Relaxed surfaces of ScGe3Te6 (P-1)

Miller indices refer to the conventional cell with roughly a = 11.0 Å, b = 8.3 Å, c = 7.0 Å, alpha = 90.0°, beta = 90.0°, gamma = 79.1°. A slab's termination, or an adsorbate's site, needn't be the most stable one. Unless it was free, the lattice is the bulk crystal's, which may come from another functional.

A (001) slab (12 Ge, 4 Sc and 24 Te atoms), relaxed in r2SCAN+rVV10:
40
Lattice="8.2022 0 0 1.8555 10.5235 0 0 0 26.7088" pbc="T T F"
Te 3.746 9.465 7.542
Te 3.79 2.35 7.559
Te 6.298 5.933 7.596
Te 8.17 2.361 7.666
Te 8.083 9.183 7.666
Te 1.932 5.74 7.776
Ge 6.02 3.448 8.434
Ge 4.055 7.069 8.414
Ge 6.005 10.395 8.439
Sc 1.786 3.408 9.634
Sc 8.25 7.108 9.633
Ge 4.018 7.077 10.829
Ge 4.036 0.121 10.86
Ge 5.991 3.436 10.852
Te 8.114 4.774 11.481
Te 1.903 1.287 11.569
Te 1.862 8.142 11.622
Te 3.761 4.594 11.666
Te 6.249 8.156 11.709
Te 6.248 1.077 11.846
Te 3.83 9.424 14.863
Te 3.829 2.344 14.999
Te 6.317 5.906 15.043
Te 8.217 2.358 15.087
Te 8.175 9.213 15.14
Te 1.964 5.726 15.228
Ge 6.042 10.379 15.849
Ge 6.06 3.423 15.88
Ge 4.087 7.064 15.857
Sc 1.828 3.392 17.076
Sc 8.292 7.092 17.074
Ge 4.073 0.105 18.27
Ge 6.023 3.431 18.294
Ge 4.058 7.052 18.275
Te 8.146 4.76 18.933
Te 1.995 1.317 19.043
Te 1.908 8.139 19.043
Te 3.78 4.568 19.113
Te 6.332 1.035 19.166
Te 6.288 8.15 19.15

A (11-1) slab (18 Ge, 6 Sc and 36 Te atoms), relaxed in r2SCAN+rVV10 with the first 22 atoms held:
60
Lattice="11.0715 0 0 -4.7358 11.3401 0 0 0 29.5258" pbc="T T F"
Te 7.675 3.302 11.882
Te 2.285 0.791 12.547
Te 0.332 4.758 12.638
Te -0.944 8.416 12.693
Ge 2.644 10 12.971
Ge 4.177 6.134 13.128
Ge 1.175 2.596 13.934
Te 6.318 0.404 14.469
Te 5.001 4.143 14.536
Te 3.039 7.987 14.628
Sc -1.095 10.672 14.613
Sc 0.227 6.808 14.913
Te -3.907 9.493 14.898
Te 9.939 1.997 14.99
Te 8.622 5.736 15.057
Ge 2.693 3.544 15.592
Ge 10.763 0.006 16.397
Ge 7.56 7.48 16.554
Te 0.076 9.064 16.833
Te 3.536 1.381 16.888
Te 1.583 5.348 16.979
Te 7.265 2.838 17.644
Te 3.631 10.051 7.494
Te 6.796 2.737 7.599
Te 5.659 6.564 7.577
Ge 9.351 3.821 7.67
Ge -3.05 7.455 8.289
Ge 7.241 0.506 8.878
Te -0.274 2.132 9.148
Sc 5.035 8.624 9.537
Te -3.387 9.676 9.453
Sc 6.158 4.702 9.754
Te -2.098 5.478 9.824
Te 2.193 7.438 9.794
Te 3.527 3.655 9.917
Te 0.186 11.24 9.862
Ge 8.79 1.379 10.523
Ge 1.048 9.286 11.289
Ge 2.573 5.428 11.449
Te 6.156 6.969 11.764
Te 4.929 10.624 11.861
Te 5.275 6.856 17.665
Te 4.048 10.511 17.762
Ge 1.295 0.711 18.077
Ge -1.916 8.194 18.237
Ge 6.15 4.761 19.003
Te 0.341 2.485 19.608
Te 5.966 0.662 19.702
Te -1.053 6.239 19.664
Te -3.061 10.042 19.731
Sc 8.782 1.438 19.771
Sc 5.169 8.856 19.989
Te 2.519 7.804 20.073
Te 4.142 4.008 20.378
Ge 7.699 5.634 20.648
Ge 2.183 10.025 21.236
Ge 5.589 2.318 21.856
Te 8.144 3.403 21.927
Te 4.544 10.916 21.949
Te 6.573 7.429 22.032
